Relaxed surfaces of ZnIn2TeS3 (P2/m)

Miller indices refer to the conventional cell with roughly a = 7.0 Å, b = 4.1 Å, c = 14.0 Å, beta = 101.7°. A slab's termination, or an adsorbate's site, needn't be the most stable one. Unless it was free, the lattice is the bulk crystal's, which may come from another functional.

A (001) slab (4 In, 6 S, 2 Te and 2 Zn atoms), relaxed in r2SCAN+rVV10:
14
Lattice="3.983 0 0 0 6.7837 0 0 0 24.5293" pbc="T T F"
Te 0 0.116 7.103
S 1.992 3.207 7.789
In 1.992 5.546 8.372
Zn 0 2.307 8.567
S 0 2.244 10.93
S 1.992 5.671 10.899
In 0 0 12.265
In 1.992 3.392 12.265
S 1.992 1.113 13.63
S 0 4.539 13.599
Zn 0 4.477 15.962
In 1.992 1.237 16.157
S 1.992 3.577 16.74
Te 0 6.668 17.427

A (001) slab (8 In, 12 S, 4 Te and 4 Zn atoms), relaxed in r2SCAN+rVV10 with the first 16 atoms held:
28
Lattice="3.983 0 0 0 6.7837 0 0 0 37.2025" pbc="T T F"
In 0 0 12.265
In 1.992 3.392 12.265
S 1.992 1.112 13.606
S 0 4.542 13.56
Zn 0 4.465 15.91
In 1.992 1.219 16.114
S 1.992 3.556 16.673
Te 0 6.656 17.359
Te 0 3.075 19.843
S 1.992 6.175 20.53
In 1.992 1.728 21.088
Zn 0 5.265 21.293
S 1.992 1.834 23.597
S 0 5.189 23.643
In 0 2.947 24.938
In 1.992 6.339 24.938
Te 0 0.115 7.096
S 1.992 3.205 7.784
In 1.992 5.545 8.366
Zn 0 2.305 8.562
S 0 2.242 10.926
S 1.992 5.672 10.892
S 0 0.705 26.277
S 1.992 4.059 26.31
Zn 0 0.641 28.64
In 1.992 4.186 28.837
S 1.992 6.525 29.418
Te 0 2.832 30.106
